Relaxed structures from a DFT study of the coincidence interface of Rh(111) with Al-terminated α-Al2O3(0001)

They can include metastable forms and reference structures, such as a clean host or a free molecule. Learned potentials proposed many of the starting structures, and made any amorphous part.

A slab (Al32O48Rh51), relaxed in r2SCAN with the first 131 atoms held:
131
Lattice="8.0621 4.6547 0 -8.0621 4.6547 0 0 0 29.6298" pbc="T T F"
Rh 6.723 3.883 6.228
Rh 5.377 6.201 6.228
Rh 0.01 1.542 6.228
Rh -4.02 3.872 6.231
Rh -1.343 3.883 6.231
Rh 1.337 3.868 6.221
Rh 4.045 3.87 6.221
Rh -5.372 6.203 6.228
Rh -2.691 6.196 6.231
Rh 0.004 6.202 6.228
Rh 2.689 6.214 6.221
Rh 1.339 8.526 6.228
Rh 1.347 0.779 8.382
Rh -2.695 3.097 8.389
Rh 0.006 3.101 8.372
Rh 2.692 3.099 8.369
Rh -4.025 5.437 8.389
Rh -1.333 5.418 8.389
Rh 1.346 5.425 8.369
Rh 4.033 5.428 8.369
Rh 6.716 5.423 8.382
Rh 2.691 7.75 8.372
Rh -2.688 7.755 8.372
Rh 0.009 7.75 8.382
Rh -1.34 2.323 10.53
Rh -5.372 4.651 10.53
Rh 2.691 4.651 10.531
Rh -1.34 6.978 10.53
Rh 1.339 2.322 10.551
Rh 4.042 2.334 10.558
Rh 0.009 4.638 10.558
Rh 5.383 4.645 10.551
Rh -2.684 4.651 10.561
Rh 1.35 6.985 10.551
Rh 4.02 6.979 10.558
Rh 0.003 9.305 10.55
Rh 0.086 1.501 12.745
Rh -3.962 3.82 12.746
Rh -1.326 3.96 12.746
Rh 6.721 3.969 12.745
Rh -2.765 6.172 12.746
Rh 1.265 8.481 12.745
Rh 2.704 1.666 12.767
Rh 1.331 3.868 12.758
Rh 4.048 3.864 12.758
Rh 0.099 6.131 12.767
Rh 2.693 6.22 12.758
Rh 5.268 6.154 12.767
Rh -1.332 2.325 14.604
Rh -5.374 4.642 14.604
Rh -1.347 6.985 14.604
Al 3.982 2.359 15.322
Al 0.061 4.678 15.322
Al 4.029 6.914 15.322
Al 0.003 9.305 15.295
O -1.325 0.848 16.138
O -2.625 3.059 16.124
O -0.065 3.071 16.123
O -5.362 3.172 16.123
O 2.648 3.15 16.092
O -6.657 5.375 16.138
O -4.092 5.395 16.124
O 1.412 5.437 16.092
O 4.011 5.364 16.092
O -1.335 5.497 16.124
O -2.626 7.709 16.123
O -0.071 7.729 16.138
Al 1.366 2.332 17.002
Al -2.684 4.651 17.001
Al 5.361 4.663 17.002
Al 1.345 6.957 17.002
Al 2.691 4.651 17.207
Al -1.335 2.324 17.424
Al -5.374 4.645 17.424
Al -1.344 6.982 17.424
O 0.107 1.604 18.294
O 2.59 1.59 18.308
O 1.354 3.764 18.265
O -3.925 3.929 18.291
O -1.439 3.937 18.291
O 4.127 3.936 18.265
O 6.621 3.936 18.294
O -2.689 6.086 18.291
O 5.391 6.094 18.308
O 0.09 6.268 18.308
O 2.591 6.251 18.265
O 1.344 8.411 18.294
Al 4.028 2.341 19.154
Al 0.022 4.647 19.154
Al 4.022 6.963 19.154
Al 0.003 9.305 19.175
Al 1.351 2.329 19.602
Al -2.684 4.651 19.615
Al 5.371 4.652 19.602
Al 1.349 6.971 19.602
O -2.769 3.047 20.495
O 2.779 3.053 20.491
O 0.003 3.199 20.488
O -6.802 5.378 20.497
O -1.253 5.379 20.495
O 1.263 5.373 20.491
O 6.807 5.376 20.497
O -4.03 5.526 20.495
O 4.03 5.526 20.491
O -2.77 7.703 20.488
O 2.777 7.704 20.488
O 0.004 7.853 20.497
Al -1.341 2.323 21.506
Al -5.372 4.651 21.506
Al 2.691 4.651 21.502
Al -1.34 6.978 21.506
Al 0.002 4.651 21.753
Al -4.028 6.977 21.753
Al 4.035 6.978 21.753
Al 0.003 9.305 21.762
O -0.109 1.528 22.675
O -2.647 1.655 22.672
O -1.265 3.788 22.671
O -4.141 3.853 22.671
O 3.922 3.853 22.668
O -6.676 3.982 22.675
O 1.384 3.983 22.668
O -5.297 6.116 22.672
O 2.765 6.116 22.668
O -0.108 6.18 22.672
O -2.647 6.311 22.671
O -1.267 8.442 22.675
Al 1.347 2.324 22.881
Al -2.684 4.651 22.878
Al 5.377 4.65 22.881
Al 1.347 6.977 22.881

A slab (Al32O48Rh52), relaxed in r2SCAN with the first 132 atoms held:
132
Lattice="8.0621 4.6547 0 -8.0621 4.6547 0 0 0 29.6298" pbc="T T F"
Rh 0.011 1.546 6.129
Rh -1.343 3.887 6.129
Rh 2.688 1.56 6.129
Rh -4.02 3.873 6.129
Rh 1.337 3.871 6.129
Rh 4.042 3.873 6.129
Rh 6.719 3.887 6.129
Rh -2.694 6.199 6.129
Rh 0.011 6.2 6.129
Rh 2.688 6.214 6.129
Rh 5.368 6.199 6.129
Rh 1.337 8.526 6.129
Rh 1.341 0.777 8.279
Rh -2.69 3.104 8.279
Rh 0.006 3.103 8.279
Rh 2.688 3.096 8.279
Rh 5.372 3.104 8.279
Rh -4.025 5.431 8.279
Rh -1.343 5.424 8.279
Rh 1.341 5.432 8.279
Rh 4.037 5.431 8.279
Rh 6.719 5.424 8.279
Rh 0.006 7.758 8.279
Rh 2.688 7.751 8.279
Rh -1.342 2.325 10.426
Rh -5.373 4.653 10.426
Rh 2.689 4.653 10.426
Rh -1.342 6.98 10.426
Rh -4.029 2.325 10.459
Rh 1.345 2.325 10.468
Rh -8.06 4.653 10.459
Rh -2.686 4.653 10.468
Rh 0.002 4.653 10.459
Rh 5.376 4.653 10.468
Rh -4.029 6.98 10.459
Rh 1.345 6.98 10.468
Rh 0.061 1.505 12.666
Rh 2.698 1.623 12.666
Rh -3.971 3.832 12.666
Rh 1.277 3.848 12.666
Rh 4.092 3.832 12.666
Rh -1.333 3.95 12.666
Rh 6.729 3.95 12.666
Rh -2.754 6.176 12.666
Rh 0.061 6.16 12.666
Rh 5.308 6.176 12.666
Rh 2.698 6.278 12.666
Rh 1.277 8.503 12.666
Rh -1.342 2.325 14.56
Rh -5.373 4.653 14.56
Rh 2.689 4.653 14.56
Rh -1.342 6.98 14.56
Al -4.029 2.325 15.229
Al -8.06 4.653 15.229
Al 0.002 4.653 15.229
Al -4.029 6.98 15.229
O -1.334 0.84 16.11
O -2.633 3.061 16.11
O -0.06 3.075 16.11
O -5.365 3.167 16.11
O 2.697 3.167 16.11
O -6.664 5.389 16.11
O -4.091 5.403 16.11
O 1.398 5.389 16.11
O 3.971 5.403 16.11
O -1.334 5.495 16.11
O -2.633 7.716 16.11
O -0.06 7.73 16.11
Al 1.345 2.325 16.979
Al -2.686 4.653 16.979
Al 5.376 4.653 16.979
Al 1.345 6.98 16.979
Al -1.342 2.325 17.378
Al -5.373 4.653 17.378
Al 2.689 4.653 17.378
Al -1.342 6.98 17.378
O 0.1 1.61 18.279
O 2.588 1.604 18.279
O 1.349 3.762 18.279
O -3.931 3.937 18.279
O -1.443 3.932 18.279
O 4.131 3.937 18.279
O 6.619 3.932 18.279
O -2.682 6.089 18.279
O 5.38 6.089 18.279
O 0.1 6.265 18.279
O 2.588 6.259 18.279
O 1.349 8.417 18.279
Al -4.029 2.325 19.147
Al -8.06 4.653 19.147
Al 0.002 4.653 19.147
Al -4.029 6.98 19.147
Al 1.345 2.325 19.592
Al -2.686 4.653 19.592
Al 5.376 4.653 19.592
Al 1.345 6.98 19.592
O -1.255 0.726 20.481
O -5.286 3.053 20.481
O -2.771 3.05 20.481
O 2.776 3.053 20.481
O 0 3.201 20.481
O -6.802 5.378 20.481
O -1.255 5.38 20.481
O 1.26 5.378 20.481
O -4.031 5.528 20.481
O 4.031 5.528 20.481
O -2.771 7.705 20.481
O 0 7.855 20.481
Al -1.342 2.325 21.493
Al -5.373 4.653 21.493
Al 2.689 4.653 21.493
Al -1.342 6.98 21.493
Al -4.029 2.325 21.743
Al -8.06 4.653 21.743
Al 0.002 4.653 21.743
Al -4.029 6.98 21.743
O -0.111 1.528 22.66
O -2.648 1.658 22.66
O -1.268 3.79 22.66
O -4.142 3.856 22.66
O 3.92 3.856 22.66
O -6.679 3.985 22.66
O 1.383 3.985 22.66
O -5.299 6.118 22.66
O 2.763 6.118 22.66
O -0.111 6.183 22.66
O -2.648 6.312 22.66
O -1.268 8.445 22.66
Al 1.345 2.325 22.868
Al -2.686 4.653 22.868
Al 5.376 4.653 22.868
Al 1.345 6.98 22.868

A slab (Al32O48Rh48), relaxed in r2SCAN with the first 128 atoms held:
128
Lattice="8.0621 4.6547 0 -8.0621 4.6547 0 0 0 29.6298" pbc="T T F"
Rh 1.34 0.776 7.089
Rh -5.371 3.103 7.089
Rh -1.34 0.776 7.089
Rh -2.691 3.104 7.089
Rh 0 3.109 7.089
Rh 2.691 3.103 7.089
Rh 5.372 3.104 7.089
Rh -4.031 5.437 7.089
Rh -1.34 5.431 7.089
Rh 1.34 5.431 7.089
Rh 4.031 5.436 7.089
Rh 0 7.764 7.089
Rh 0 0.002 9.234
Rh -4.031 2.33 9.234
Rh 4.031 2.33 9.234
Rh 0 4.657 9.234
Rh -1.344 2.33 9.256
Rh 1.344 2.33 9.255
Rh -5.375 4.657 9.256
Rh -2.687 4.657 9.255
Rh 2.688 4.657 9.256
Rh 5.375 4.657 9.255
Rh -1.344 6.984 9.256
Rh 1.344 6.984 9.255
Rh 0.002 1.537 11.402
Rh -2.703 1.561 11.402
Rh 2.702 1.564 11.402
Rh -6.734 3.888 11.402
Rh -4.029 3.864 11.402
Rh -1.33 3.891 11.402
Rh 1.328 3.888 11.402
Rh 4.033 3.864 11.402
Rh 6.733 3.891 11.402
Rh -2.703 6.216 11.402
Rh 0.002 6.191 11.402
Rh 2.702 6.219 11.402
Rh -1.379 0.802 13.59
Rh -5.41 3.13 13.59
Rh -2.648 3.124 13.59
Rh -0.003 3.062 13.59
Rh 2.652 3.13 13.59
Rh -4.034 5.389 13.59
Rh 4.028 5.389 13.59
Rh -6.679 5.452 13.59
Rh -1.379 5.457 13.59
Rh 1.383 5.452 13.59
Rh -0.003 7.717 13.59
Rh -2.648 7.779 13.59
Al 0 0.002 15.588
Al -4.031 2.33 15.588
Al 4.031 2.33 15.588
Al 0 4.657 15.588
O -1.408 0.857 16.08
O -0.037 3.01 16.08
O -2.586 3.121 16.08
O -5.439 3.185 16.08
O 2.623 3.185 16.08
O -4.068 5.337 16.08
O 3.995 5.337 16.08
O -6.617 5.448 16.08
O 1.445 5.448 16.08
O -1.408 5.512 16.08
O -0.037 7.665 16.08
O -2.586 7.776 16.08
Al 1.344 2.33 17.002
Al -2.687 4.657 17.002
Al 5.375 4.657 17.002
Al 1.344 6.984 17.002
Al -1.344 2.33 17.26
Al -5.375 4.657 17.26
Al 2.688 4.657 17.26
Al -1.344 6.984 17.26
O 0.086 1.609 18.251
O 2.597 1.601 18.251
O 1.348 3.779 18.251
O -3.945 3.936 18.251
O -1.434 3.928 18.251
O 4.117 3.936 18.251
O 6.628 3.928 18.251
O -2.683 6.106 18.251
O 5.38 6.106 18.251
O 0.086 6.263 18.251
O 2.597 6.256 18.251
O 1.348 8.434 18.251
Al 0 0.002 19.133
Al -4.031 2.33 19.133
Al 4.031 2.33 19.133
Al 0 4.657 19.133
Al 1.344 2.33 19.572
Al -2.687 4.657 19.572
Al 5.375 4.657 19.572
Al 1.344 6.984 19.572
O -1.258 0.728 20.461
O 1.258 0.729 20.461
O -5.289 3.055 20.461
O -2.773 3.056 20.461
O 2.773 3.055 20.461
O 5.289 3.056 20.461
O 0.001 3.205 20.461
O -1.258 5.383 20.461
O 1.258 5.383 20.461
O -4.03 5.532 20.461
O 4.032 5.532 20.461
O 0.001 7.859 20.461
Al -1.344 2.33 21.47
Al -5.375 4.657 21.47
Al 2.688 4.657 21.47
Al -1.344 6.984 21.47
Al 0 0.002 21.725
Al -4.031 2.33 21.725
Al 4.031 2.33 21.725
Al 0 4.657 21.725
O -0.113 1.533 22.639
O -2.649 1.662 22.639
O -1.269 3.794 22.639
O -4.144 3.86 22.639
O 3.918 3.86 22.639
O -6.68 3.989 22.639
O 1.382 3.989 22.639
O -5.3 6.121 22.639
O 2.762 6.121 22.639
O -0.113 6.188 22.639
O -2.649 6.317 22.639
O -1.269 8.448 22.639
Al 1.344 2.33 22.847
Al -2.687 4.657 22.847
Al 5.375 4.657 22.847
Al 1.344 6.984 22.847

A slab (Al32O48Rh47), relaxed in r2SCAN with the first 127 atoms held:
127
Lattice="8.0621 4.6547 0 -8.0621 4.6547 0 0 0 29.6298" pbc="T T F"
Rh 0.009 1.48 7.517
Rh -1.345 3.808 7.503
Rh -4.032 3.811 7.506
Rh 1.342 3.812 7.506
Rh 4.03 3.825 7.512
Rh -5.373 6.137 7.501
Rh -2.689 6.138 7.502
Rh -0.012 6.134 7.517
Rh 2.684 6.137 7.502
Rh 5.377 6.139 7.502
Rh -1.343 8.465 7.506
Rh 1.344 8.464 7.503
Rh -2.692 3.038 9.661
Rh -0.003 3.044 9.67
Rh 2.688 3.032 9.663
Rh -6.72 5.361 9.658
Rh -4.032 5.365 9.661
Rh -1.343 5.362 9.66
Rh 1.343 5.364 9.669
Rh 4.03 5.367 9.657
Rh 6.718 5.365 9.668
Rh -2.687 7.685 9.663
Rh 0 7.699 9.669
Rh 2.693 7.693 9.66
Rh -1.354 2.273 11.816
Rh 1.344 2.255 11.802
Rh -5.349 4.579 11.829
Rh -2.715 4.579 11.826
Rh -0.007 4.597 11.845
Rh 2.693 4.59 11.806
Rh 5.368 4.59 11.798
Rh -4.031 6.91 11.842
Rh -1.345 6.91 11.812
Rh 1.354 6.927 11.807
Rh 0.006 9.252 11.843
Rh 4.031 6.933 11.851
Rh 0 1.578 13.99
Rh -1.471 3.785 13.996
Rh 1.408 3.766 14.005
Rh 4.034 3.899 13.992
Rh -5.416 6.082 13.976
Rh -2.65 6.073 13.98
Rh 2.63 6.121 13.988
Rh 5.432 6.114 13.988
Rh 0.006 6.232 13.989
Rh -1.41 8.423 14.005
Rh 1.463 8.437 13.992
Al -4.024 2.411 15.814
Al -0.003 4.638 15.906
Al -4.03 6.951 15.918
Al 0.012 9.293 15.906
O 2.58 1.517 16.404
O 0.034 1.635 16.402
O -1.45 3.845 16.39
O 1.414 3.79 16.399
O 6.622 3.852 16.399
O 4.072 3.951 16.399
O -2.61 6.11 16.398
O 5.416 6.134 16.375
O 2.619 6.199 16.376
O 0.046 6.289 16.404
O 1.424 8.44 16.395
O -3.984 3.976 16.464
Al -1.356 2.313 17.318
Al -5.364 4.641 17.339
Al 2.699 4.66 17.309
Al -1.339 6.97 17.329
Al 1.345 2.319 17.588
Al -2.697 4.638 17.593
Al 5.37 4.652 17.57
Al 1.358 6.974 17.579
O -1.351 0.867 18.56
O -2.587 3.043 18.585
O -0.086 3.042 18.565
O -5.389 3.197 18.591
O 2.686 3.201 18.568
O -6.63 5.375 18.572
O -4.118 5.375 18.592
O 1.44 5.376 18.559
O 3.947 5.369 18.566
O -1.347 5.522 18.571
O -2.595 7.703 18.568
O -0.082 7.694 18.567
Al 0.004 4.647 19.45
Al -4.03 6.98 19.458
Al 4.031 6.975 19.451
Al -0.002 9.301 19.451
Al -1.345 2.323 19.893
Al -5.374 4.649 19.902
Al 2.69 4.648 19.888
Al -1.343 6.974 19.894
O -0.001 1.446 20.778
O -4.03 3.773 20.787
O 4.032 3.773 20.781
O -1.255 3.923 20.782
O 1.259 3.923 20.776
O 0.003 6.1 20.777
O 2.775 6.246 20.781
O 5.29 6.248 20.782
O -5.29 6.251 20.788
O -2.77 6.252 20.787
O -1.257 8.576 20.778
O 1.257 8.578 20.785
Al 1.344 2.322 21.79
Al -2.686 4.648 21.793
Al 5.376 4.649 21.791
Al 1.345 6.975 21.79
Al 0.001 4.649 22.043
Al -4.031 6.976 22.05
Al 4.033 6.976 22.046
Al 0.001 9.303 22.045
O 1.269 0.857 22.96
O 2.649 2.991 22.961
O 0.114 3.118 22.957
O -2.76 3.184 22.962
O 5.301 3.185 22.961
O -1.38 5.316 22.96
O 6.682 5.316 22.958
O -3.917 5.445 22.964
O 4.146 5.445 22.961
O 1.27 5.511 22.957
O 2.65 7.643 22.96
O 0.113 7.771 22.958
Al -1.342 2.321 23.167
Al -5.375 4.648 23.168
Al 2.688 4.65 23.168
Al -1.344 6.976 23.17

A slab (Al32O48Rh48), relaxed in r2SCAN with the first 128 atoms held:
128
Lattice="8.0621 4.6547 0 -8.0621 4.6547 0 0 0 29.6298" pbc="T T F"
Rh -0.001 1.553 7.21
Rh -6.718 3.88 7.21
Rh -2.687 1.553 7.21
Rh 2.687 1.552 7.21
Rh -4.032 3.88 7.21
Rh -1.345 3.879 7.21
Rh 1.344 3.88 7.21
Rh 4.03 3.88 7.21
Rh 6.718 3.879 7.21
Rh -2.687 6.207 7.21
Rh -0.001 6.208 7.21
Rh 2.687 6.206 7.21
Rh -1.341 0.775 9.369
Rh 1.34 0.774 9.369
Rh -5.372 3.103 9.369
Rh -2.691 3.101 9.369
Rh -0.002 3.108 9.369
Rh 2.69 3.103 9.369
Rh 5.371 3.101 9.369
Rh -4.033 5.435 9.369
Rh -1.341 5.43 9.369
Rh 1.34 5.429 9.369
Rh 4.03 5.435 9.369
Rh -0.002 7.763 9.369
Rh -0.001 0.001 11.549
Rh -4.032 2.328 11.549
Rh -1.344 2.328 11.511
Rh 1.343 2.328 11.503
Rh 4.03 2.328 11.549
Rh -5.375 4.656 11.511
Rh -2.688 4.656 11.503
Rh -0.001 4.656 11.549
Rh 2.687 4.656 11.511
Rh 5.374 4.656 11.503
Rh -1.344 6.983 11.511
Rh 1.343 6.983 11.503
Rh 2.621 1.517 13.709
Rh 0.001 1.627 13.709
Rh -1.41 3.844 13.709
Rh 1.406 3.841 13.709
Rh 6.652 3.844 13.709
Rh -4.03 3.954 13.709
Rh 4.033 3.954 13.709
Rh -2.625 6.168 13.709
Rh 2.621 6.172 13.709
Rh 5.437 6.168 13.709
Rh 0.001 6.282 13.709
Rh 1.406 8.495 13.709
Al -0.001 0.001 15.668
Al -4.032 2.328 15.668
Al 4.03 2.328 15.668
Al -0.001 4.656 15.668
O 2.587 1.537 16.174
O 0.036 1.646 16.174
O 1.406 3.801 16.174
O -1.444 3.865 16.174
O 6.618 3.865 16.174
O -3.995 3.973 16.174
O 4.067 3.973 16.174
O -2.625 6.129 16.174
O 5.437 6.129 16.174
O 2.587 6.192 16.174
O 0.036 6.301 16.174
O 1.406 8.456 16.174
Al -1.344 2.328 17.096
Al -5.375 4.656 17.096
Al 2.687 4.656 17.096
Al -1.344 6.983 17.096
Al 1.343 2.328 17.354
Al -2.688 4.656 17.354
Al 5.374 4.656 17.354
Al 1.343 6.983 17.354
O -1.35 0.879 18.345
O -0.087 3.048 18.345
O -2.597 3.057 18.345
O -5.381 3.207 18.345
O 2.681 3.207 18.345
O -6.628 5.385 18.345
O -4.118 5.376 18.345
O 1.434 5.385 18.345
O 3.944 5.376 18.345
O -1.35 5.534 18.345
O -2.597 7.712 18.345
O -0.087 7.703 18.345
Al -0.001 0.001 19.226
Al -4.032 2.328 19.226
Al 4.03 2.328 19.226
Al -0.001 4.656 19.226
Al -1.344 2.328 19.666
Al -5.375 4.656 19.666
Al 2.687 4.656 19.666
Al -1.344 6.983 19.666
O -0.001 1.453 20.554
O -2.774 1.603 20.554
O 2.773 1.602 20.554
O -4.032 3.78 20.554
O 4.03 3.78 20.554
O -6.805 3.93 20.554
O -1.258 3.929 20.554
O 1.257 3.93 20.554
O 6.804 3.929 20.554
O -0.001 6.108 20.554
O -2.774 6.257 20.554
O 2.773 6.256 20.554
Al 1.343 2.328 21.563
Al -2.688 4.656 21.563
Al 5.374 4.656 21.563
Al 1.343 6.983 21.563
Al -0.001 0.001 21.818
Al -4.032 2.328 21.818
Al 4.03 2.328 21.818
Al -0.001 4.656 21.818
O 1.269 0.864 22.732
O 2.648 2.996 22.732
O 0.112 3.125 22.732
O -2.762 3.191 22.732
O 5.3 3.191 22.732
O -1.383 5.323 22.732
O 6.679 5.323 22.732
O -3.919 5.452 22.732
O 1.269 5.519 22.732
O 4.143 5.452 22.732
O 2.648 7.651 22.732
O 0.112 7.779 22.732
Al -1.344 2.328 22.94
Al -5.375 4.656 22.94
Al 2.687 4.656 22.94
Al -1.344 6.983 22.94

A slab (Al32O48Rh48), relaxed in r2SCAN with the first 128 atoms held:
128
Lattice="8.0621 4.6547 0 -8.0621 4.6547 0 0 0 29.6298" pbc="T T F"
Rh -1.34 0.776 7.369
Rh 0 7.764 7.369
Rh 1.34 0.777 7.369
Rh -5.371 3.104 7.369
Rh -2.691 3.104 7.369
Rh 0 3.11 7.369
Rh 2.691 3.104 7.369
Rh 5.371 3.104 7.369
Rh -4.031 5.437 7.369
Rh -1.34 5.431 7.369
Rh 1.34 5.431 7.369
Rh 4.031 5.437 7.369
Rh 0 0.003 9.515
Rh -4.031 2.33 9.515
Rh -1.344 2.33 9.536
Rh 1.344 2.33 9.535
Rh 4.031 2.33 9.515
Rh -5.375 4.657 9.536
Rh -2.687 4.657 9.535
Rh 0 4.657 9.515
Rh 2.687 4.657 9.536
Rh 5.375 4.657 9.535
Rh -1.344 6.985 9.536
Rh 1.344 6.985 9.535
Rh 0.002 1.537 11.682
Rh -2.703 1.561 11.682
Rh 2.701 1.564 11.682
Rh -6.734 3.889 11.682
Rh -4.029 3.864 11.682
Rh -1.33 3.892 11.682
Rh 1.328 3.889 11.682
Rh 4.033 3.864 11.682
Rh 6.732 3.892 11.682
Rh -2.703 6.216 11.682
Rh 0.002 6.192 11.682
Rh 2.701 6.219 11.682
Rh -1.379 0.803 13.87
Rh 1.383 0.797 13.87
Rh -5.41 3.13 13.87
Rh -2.648 3.125 13.87
Rh -0.003 3.063 13.87
Rh 2.652 3.13 13.87
Rh 5.414 3.125 13.87
Rh -4.034 5.39 13.87
Rh 4.028 5.39 13.87
Rh -1.379 5.457 13.87
Rh 1.383 5.452 13.87
Rh -0.003 7.717 13.87
Al 0 0.003 15.869
Al -4.031 2.33 15.869
Al 4.031 2.33 15.869
Al 0 4.657 15.869
O -1.408 0.858 16.361
O -0.037 3.011 16.361
O -2.587 3.122 16.361
O -5.439 3.185 16.361
O 2.623 3.185 16.361
O -4.068 5.338 16.361
O 3.994 5.338 16.361
O -6.618 5.449 16.361
O 1.444 5.449 16.361
O -1.408 5.513 16.361
O -0.037 7.665 16.361
O -2.587 7.776 16.361
Al 1.344 2.33 17.282
Al -2.687 4.657 17.282
Al 5.375 4.657 17.282
Al 1.344 6.985 17.282
Al -1.344 2.33 17.541
Al -5.375 4.657 17.541
Al 2.687 4.657 17.541
Al -1.344 6.985 17.541
O 0.086 1.61 18.532
O 2.596 1.601 18.532
O 1.349 3.779 18.532
O -3.945 3.937 18.532
O -1.435 3.929 18.532
O 4.117 3.937 18.532
O 6.627 3.929 18.532
O -2.683 6.107 18.532
O 5.38 6.107 18.532
O 0.086 6.264 18.532
O 2.596 6.256 18.532
O 1.349 8.434 18.532
Al 0 0.003 19.414
Al -4.031 2.33 19.414
Al 4.031 2.33 19.414
Al 0 4.657 19.414
Al 1.344 2.33 19.853
Al -2.687 4.657 19.853
Al 5.375 4.657 19.853
Al 1.344 6.985 19.853
O -1.258 0.728 20.741
O 1.257 0.729 20.741
O -5.289 3.056 20.741
O -2.774 3.057 20.741
O 2.773 3.056 20.741
O 5.288 3.057 20.741
O 0.001 3.205 20.741
O -1.258 5.383 20.741
O 1.257 5.384 20.741
O -4.03 5.533 20.741
O 4.032 5.533 20.741
O 0.001 7.86 20.741
Al -1.344 2.33 21.75
Al -5.375 4.657 21.75
Al 2.687 4.657 21.75
Al -1.344 6.985 21.75
Al 0 0.003 22.006
Al -4.031 2.33 22.006
Al 4.031 2.33 22.006
Al 0 4.657 22.006
O -0.113 1.534 22.919
O -2.649 1.662 22.919
O -1.269 3.794 22.919
O -4.144 3.861 22.919
O 3.918 3.861 22.919
O -6.68 3.99 22.919
O 1.382 3.99 22.919
O -5.3 6.122 22.919
O 2.762 6.122 22.919
O -0.113 6.188 22.919
O -2.649 6.317 22.919
O -1.269 8.449 22.919
Al 1.344 2.33 23.127
Al -2.687 4.657 23.127
Al 5.375 4.657 23.127
Al 1.344 6.985 23.127

A slab (Al32O48Rh52), relaxed in r2SCAN with the first 132 atoms held:
132
Lattice="8.0621 4.6547 0 -8.0621 4.6547 0 0 0 29.6298" pbc="T T F"
Rh 6.719 3.889 6.21
Rh 5.368 6.2 6.21
Rh 0.01 1.548 6.21
Rh 2.688 1.562 6.21
Rh -4.021 3.875 6.21
Rh -1.343 3.889 6.21
Rh 1.337 3.873 6.21
Rh 4.041 3.875 6.21
Rh -2.694 6.2 6.21
Rh 0.01 6.202 6.21
Rh 2.688 6.216 6.21
Rh 1.337 8.528 6.21
Rh 1.341 0.779 8.36
Rh -2.69 3.106 8.36
Rh 0.006 3.105 8.36
Rh 2.688 3.098 8.36
Rh 5.372 3.106 8.36
Rh -4.025 5.433 8.36
Rh -1.343 5.426 8.36
Rh 1.341 5.433 8.36
Rh 4.037 5.433 8.36
Rh 6.719 5.426 8.36
Rh 0.006 7.76 8.36
Rh 2.688 7.753 8.36
Rh 0.001 0 10.54
Rh -4.03 2.327 10.54
Rh -1.342 2.327 10.507
Rh 1.345 2.327 10.548
Rh 4.032 2.327 10.54
Rh -5.374 4.655 10.507
Rh -2.686 4.655 10.548
Rh 0.001 4.655 10.54
Rh 2.689 4.655 10.507
Rh 5.376 4.655 10.548
Rh -1.342 6.982 10.507
Rh 1.345 6.982 10.548
Rh 0.061 1.507 12.747
Rh 2.698 1.626 12.747
Rh -3.97 3.834 12.747
Rh 1.276 3.85 12.747
Rh 4.092 3.834 12.747
Rh -1.333 3.953 12.747
Rh 6.729 3.953 12.747
Rh -2.755 6.177 12.747
Rh 0.061 6.161 12.747
Rh 5.307 6.177 12.747
Rh 2.698 6.281 12.747
Rh 1.276 8.504 12.747
Rh -1.342 2.327 14.638
Rh -5.374 4.655 14.638
Rh 2.689 4.655 14.638
Rh -1.342 6.982 14.638
Al 0.001 0 15.306
Al -4.03 2.327 15.306
Al 4.032 2.327 15.306
Al 0.001 4.655 15.306
O -1.334 0.842 16.188
O -2.633 3.063 16.188
O -0.06 3.078 16.188
O -5.365 3.169 16.188
O 2.697 3.169 16.188
O -6.664 5.39 16.188
O -4.091 5.405 16.188
O 1.398 5.39 16.188
O 3.971 5.405 16.188
O -1.334 5.496 16.188
O -2.633 7.718 16.188
O -0.06 7.732 16.188
Al 1.345 2.327 17.056
Al -2.686 4.655 17.056
Al 5.376 4.655 17.056
Al 1.345 6.982 17.056
Al -1.342 2.327 17.456
Al -5.374 4.655 17.456
Al 2.689 4.655 17.456
Al -1.342 6.982 17.456
O 0.1 1.612 18.356
O 2.587 1.607 18.356
O 1.348 3.764 18.356
O -3.932 3.939 18.356
O -1.444 3.934 18.356
O 4.131 3.939 18.356
O 6.618 3.934 18.356
O -2.683 6.091 18.356
O 5.379 6.091 18.356
O 0.1 6.267 18.356
O 2.587 6.261 18.356
O 1.348 8.418 18.356
Al 0.001 0 19.224
Al -4.03 2.327 19.224
Al 4.032 2.327 19.224
Al 0.001 4.655 19.224
Al 1.345 2.327 19.669
Al -2.686 4.655 19.669
Al 5.376 4.655 19.669
Al 1.345 6.982 19.669
O -1.255 0.728 20.557
O -5.286 3.055 20.557
O -2.771 3.052 20.557
O 2.776 3.055 20.557
O -0.001 3.203 20.557
O -6.802 5.379 20.557
O -1.255 5.382 20.557
O 1.26 5.379 20.557
O -4.032 5.53 20.557
O 4.03 5.53 20.557
O -2.771 7.707 20.557
O -0.001 7.857 20.557
Al -1.342 2.327 21.568
Al -5.374 4.655 21.568
Al 2.689 4.655 21.568
Al -1.342 6.982 21.568
Al 0.001 0 21.819
Al -4.03 2.327 21.819
Al 4.032 2.327 21.819
Al 0.001 4.655 21.819
O -0.111 1.531 22.735
O -2.648 1.659 22.735
O -1.268 3.792 22.735
O -4.142 3.858 22.735
O 3.92 3.858 22.735
O -6.679 3.987 22.735
O 1.383 3.987 22.735
O -5.299 6.12 22.735
O 2.763 6.12 22.735
O -0.111 6.185 22.735
O -2.648 6.314 22.735
O -1.268 8.447 22.735
Al 1.345 2.327 22.945
Al -2.686 4.655 22.945
Al 5.376 4.655 22.945
Al 1.345 6.982 22.945
